Relaxed structures: Fm-3m Cu(111) on Fm-3m TmN(100)

15 cells of Cu(111) on 7 of TmN(100), with [01-1] along [01-3]; the film is strained by +0.1% and −3.6% in the plane and +1.3% along its normal. The learned potential PET-MAD placed the film on the substrate, for up to three pairs of terminations. DFT then relaxed up to 6 Å on each side of the interface, with the rest of the substrate held and the rest of the film rigid, and the same atoms of each slab alone.

The interface (Cu90N70Tm70), relaxed in r2SCAN+rVV10:
230
Lattice="3.3775 6.755 0 -10.1324 3.3775 0 0 0 48" pbc="T T F"
Tm -1.689 1.687 6.647
Tm -8.444 5.064 6.647
Tm -5.066 5.064 6.647
Tm -1.689 5.064 6.647
Tm 1.689 5.064 6.647
Tm -5.066 8.442 6.647
Tm -1.689 8.442 6.647
N -6.758 3.375 6.699
N -3.381 3.375 6.699
N -0.003 3.375 6.699
N -6.758 6.753 6.699
N -3.381 6.753 6.699
N -0.003 6.753 6.699
N 3.374 6.753 6.699
N -5.069 1.689 9.05
N -1.692 1.689 9.05
N -8.447 5.067 9.05
N -5.069 5.067 9.05
N -1.692 5.067 9.05
N 1.686 5.067 9.05
N -5.069 8.444 9.05
Tm -10.131 3.377 9.069
Tm -6.753 3.377 9.069
Tm -3.376 3.377 9.069
Tm 0.001 3.377 9.069
Tm -6.754 6.754 9.069
Tm -3.376 6.754 9.069
Tm 0.001 6.754 9.069
N 0 0 11.56
Tm -5.066 1.689 11.56
Tm -1.689 1.689 11.56
N -6.755 3.378 11.56
N -3.378 3.377 11.56
N 0 3.377 11.56
Tm -8.444 5.066 11.56
Tm -5.066 5.066 11.56
Tm -1.689 5.066 11.56
Tm 1.689 5.066 11.56
N -6.755 6.755 11.56
N -3.378 6.755 11.56
N 0 6.755 11.56
Tm -5.066 8.444 11.56
Tm 0 0 13.948
N -5.066 1.689 13.948
N -1.689 1.689 13.948
Tm -6.755 3.378 13.948
Tm -3.378 3.377 13.948
Tm 0 3.377 13.948
N -8.444 5.066 13.948
N -5.066 5.066 13.948
N -1.689 5.066 13.948
N 1.689 5.066 13.948
Tm -6.755 6.755 13.948
Tm -3.378 6.755 13.948
Tm 0 6.755 13.948
N -5.066 8.444 13.948
N 0 0 16.337
Tm -5.066 1.689 16.337
Tm -1.689 1.689 16.337
N -6.755 3.378 16.337
N -3.378 3.377 16.337
N 0 3.377 16.337
Tm -8.444 5.066 16.337
Tm -5.066 5.066 16.337
Tm -1.689 5.066 16.337
Tm 1.689 5.066 16.337
N -6.755 6.755 16.337
N -3.378 6.755 16.337
N 0 6.755 16.337
Tm -5.066 8.444 16.337
Tm 0 0 18.725
N -5.066 1.689 18.725
N -1.689 1.689 18.725
Tm -6.755 3.378 18.725
Tm -3.378 3.377 18.725
Tm 0 3.377 18.725
N -8.444 5.066 18.725
N -5.066 5.066 18.725
N -1.689 5.066 18.725
N 1.689 5.066 18.725
Tm -6.755 6.755 18.725
Tm -3.378 6.755 18.725
Tm 0 6.755 18.725
N -5.066 8.444 18.725
N 0 0 21.113
Tm -5.066 1.689 21.113
Tm -1.689 1.689 21.113
N -6.755 3.378 21.113
N -3.378 3.377 21.113
N 0 3.377 21.113
Tm -8.444 5.066 21.113
Tm -5.066 5.066 21.113
Tm -1.689 5.066 21.113
Tm 1.689 5.066 21.113
N -6.755 6.755 21.113
N -3.378 6.755 21.113
N 0 6.755 21.113
Tm -5.066 8.444 21.113
Tm 0 0 23.501
N -5.066 1.689 23.501
N -1.689 1.689 23.501
Tm -6.755 3.378 23.501
Tm -3.378 3.377 23.501
Tm 0 3.377 23.501
N -8.444 5.066 23.501
N -5.066 5.066 23.501
N -1.689 5.066 23.501
N 1.689 5.066 23.501
Tm -6.755 6.755 23.501
Tm -3.378 6.755 23.501
Tm 0 6.755 23.501
N -5.066 8.444 23.501
N -0.011 0.003 25.904
Tm -1.695 1.689 25.893
N -6.76 3.364 25.89
N -3.379 3.376 25.893
N 0.001 3.386 25.886
Tm -8.447 5.061 25.874
Tm -5.064 5.06 25.888
Tm -1.687 5.076 25.884
Tm 1.697 5.08 25.9
N -6.746 6.747 25.9
N -3.393 6.748 25.911
N 0.015 6.761 25.912
Tm -5.073 8.43 25.901
Tm -1.693 8.433 25.888
N -8.451 5.064 28.145
N -1.672 1.744 28.245
Tm -6.768 3.349 28.234
Tm -3.386 3.383 28.239
Tm 0.011 3.408 28.212
N -5.089 4.997 28.237
N -1.688 5.09 28.163
N 1.711 5.063 28.22
Tm -6.759 6.688 28.249
N -5.095 8.429 28.226
N -1.691 8.423 28.171
Tm 0.007 0.049 28.273
Tm -3.356 6.735 28.307
Tm -0.026 6.769 28.313
Cu 1.983 4.89 30.243
Cu -1.535 2.147 30.329
Cu -5.396 8.475 30.253
Cu -5.269 4.397 30.5
Cu 0.964 2.553 30.805
Cu -3.977 2.183 30.865
Cu -7.775 4.011 30.894
Cu -2.806 4.414 30.895
Cu -0.41 4.595 30.868
Cu -3.006 8.757 30.884
Cu -6.704 6.349 31.032
Cu -4.175 6.514 31.049
Cu -1.708 6.673 30.981
Cu -0.123 0.199 31.074
Cu 0.755 6.825 31.076
Cu 1.046 4.128 32.795
Cu -2.607 1.654 32.93
Cu -0.156 1.861 32.906
Cu -6.408 3.469 32.87
Cu -3.991 3.665 32.885
Cu -1.49 3.852 32.937
Cu -6.624 7.816 32.861
Cu -8.877 3.227 32.996
Cu -7.817 5.472 32.995
Cu -5.346 5.695 33.002
Cu -2.857 5.887 33.019
Cu -0.394 6.089 33.034
Cu -4.177 7.973 32.969
Cu -1.707 8.158 32.997
Cu 2.092 6.354 33.065
Cu -1.268 1.049 35.038
Cu -7.551 2.624 35.03
Cu -5.095 2.844 35.014
Cu -2.629 3.065 35.016
Cu -0.124 3.296 34.989
Cu -8.935 4.64 35.043
Cu -6.462 4.855 35.038
Cu -3.988 5.073 35.041
Cu -7.784 6.911 34.994
Cu -5.324 7.121 35.024
Cu -0.36 7.56 35.041
Cu -6.661 9.148 35.048
Cu -1.509 5.291 35.055
Cu 0.972 5.52 35.052
Cu -2.847 7.332 35.052
Cu 0.048 0.443 37.109
Cu -3.779 2.245 37.109
Cu -1.303 2.47 37.109
Cu 1.174 2.695 37.109
Cu -7.607 4.046 37.109
Cu -5.13 4.271 37.109
Cu -2.654 4.496 37.109
Cu -0.177 4.721 37.109
Cu 2.3 4.947 37.109
Cu -6.481 6.298 37.109
Cu -4.005 6.523 37.109
Cu -1.528 6.748 37.109
Cu 0.949 6.973 37.109
Cu -5.356 8.549 37.109
Cu -2.879 8.774 37.109
Cu -2.483 1.642 39.161
Cu -0.006 1.867 39.161
Cu -8.787 3.218 39.161
Cu -6.311 3.444 39.161
Cu -3.834 3.669 39.161
Cu -1.357 3.894 39.161
Cu 1.12 4.119 39.161
Cu -7.662 5.47 39.161
Cu -5.185 5.695 39.161
Cu -2.708 5.92 39.161
Cu -0.231 6.146 39.161
Cu 2.246 6.371 39.161
Cu -6.536 7.722 39.161
Cu -4.059 7.947 39.161
Cu -1.582 8.172 39.161
Cu -1.18 1.047 41.214
Cu -7.485 2.623 41.214
Cu -5.008 2.849 41.214
Cu -2.531 3.074 41.214
Cu -0.054 3.299 41.214
Cu -8.836 4.65 41.214
Cu -6.359 4.875 41.214
Cu -3.882 5.1 41.214
Cu -1.405 5.325 41.214
Cu 1.072 5.551 41.214
Cu -7.71 6.902 41.214
Cu -5.233 7.127 41.214
Cu -2.756 7.352 41.214
Cu -0.279 7.577 41.214
Cu -6.584 9.153 41.214

The strained slab of Fm-3m Cu(111) alone (Cu90), relaxed in r2SCAN+rVV10:
90
Lattice="3.3775 6.755 0 -10.1324 3.3775 0 0 0 24" pbc="T T F"
Cu -0.108 0.442 6.822
Cu -3.936 2.243 6.822
Cu -1.459 2.468 6.822
Cu 1.018 2.693 6.822
Cu -7.764 4.044 6.822
Cu -5.287 4.269 6.822
Cu -2.81 4.495 6.822
Cu -0.333 4.72 6.823
Cu 2.143 4.945 6.823
Cu -6.638 6.296 6.822
Cu -4.161 6.521 6.822
Cu -1.685 6.746 6.822
Cu 0.792 6.971 6.822
Cu -5.512 8.547 6.822
Cu -3.036 8.773 6.822
Cu -2.62 1.65 8.887
Cu -0.143 1.875 8.887
Cu -8.925 3.226 8.887
Cu -6.448 3.451 8.887
Cu -3.971 3.676 8.887
Cu -1.494 3.901 8.887
Cu 0.982 4.127 8.887
Cu -7.799 5.478 8.887
Cu -5.322 5.703 8.887
Cu -2.845 5.928 8.887
Cu -0.369 6.153 8.887
Cu 2.108 6.378 8.887
Cu -6.673 7.729 8.887
Cu -4.196 7.955 8.887
Cu -1.719 8.18 8.887
Cu -1.283 1.044 10.959
Cu -7.588 2.62 10.959
Cu -5.111 2.845 10.959
Cu -2.634 3.07 10.959
Cu -0.157 3.295 10.959
Cu -8.938 4.647 10.959
Cu -6.462 4.872 10.959
Cu -3.985 5.097 10.959
Cu -1.508 5.322 10.959
Cu 0.969 5.547 10.959
Cu -7.813 6.898 10.959
Cu -5.336 7.123 10.959
Cu -2.859 7.349 10.959
Cu -0.382 7.574 10.959
Cu -6.687 9.15 10.959
Cu 0.024 0.45 13.028
Cu -3.804 2.251 13.028
Cu -1.327 2.476 13.028
Cu 1.15 2.701 13.028
Cu -7.631 4.052 13.028
Cu -5.154 4.277 13.028
Cu -2.678 4.503 13.028
Cu -0.201 4.728 13.028
Cu 2.276 4.953 13.028
Cu -6.505 6.304 13.028
Cu -4.029 6.529 13.028
Cu -1.552 6.754 13.028
Cu 0.925 6.979 13.028
Cu -5.38 8.556 13.028
Cu -2.903 8.781 13.028
Cu -2.507 1.649 15.081
Cu -0.03 1.874 15.081
Cu -8.812 3.225 15.081
Cu -6.335 3.45 15.081
Cu -3.858 3.675 15.081
Cu -1.381 3.9 15.081
Cu 1.096 4.125 15.081
Cu -7.686 5.476 15.081
Cu -5.209 5.702 15.081
Cu -2.732 5.927 15.081
Cu -0.255 6.152 15.081
Cu 2.221 6.377 15.081
Cu -6.56 7.728 15.081
Cu -4.083 7.953 15.081
Cu -1.606 8.178 15.081
Cu -1.204 1.054 17.134
Cu -7.509 2.63 17.134
Cu -5.032 2.855 17.134
Cu -2.555 3.08 17.134
Cu -0.078 3.305 17.134
Cu -8.86 4.656 17.134
Cu -6.383 4.881 17.134
Cu -3.906 5.107 17.134
Cu -1.429 5.332 17.134
Cu 1.047 5.557 17.134
Cu -7.734 6.908 17.134
Cu -5.257 7.133 17.134
Cu -2.78 7.358 17.134
Cu -0.304 7.583 17.134
Cu -6.608 9.159 17.134
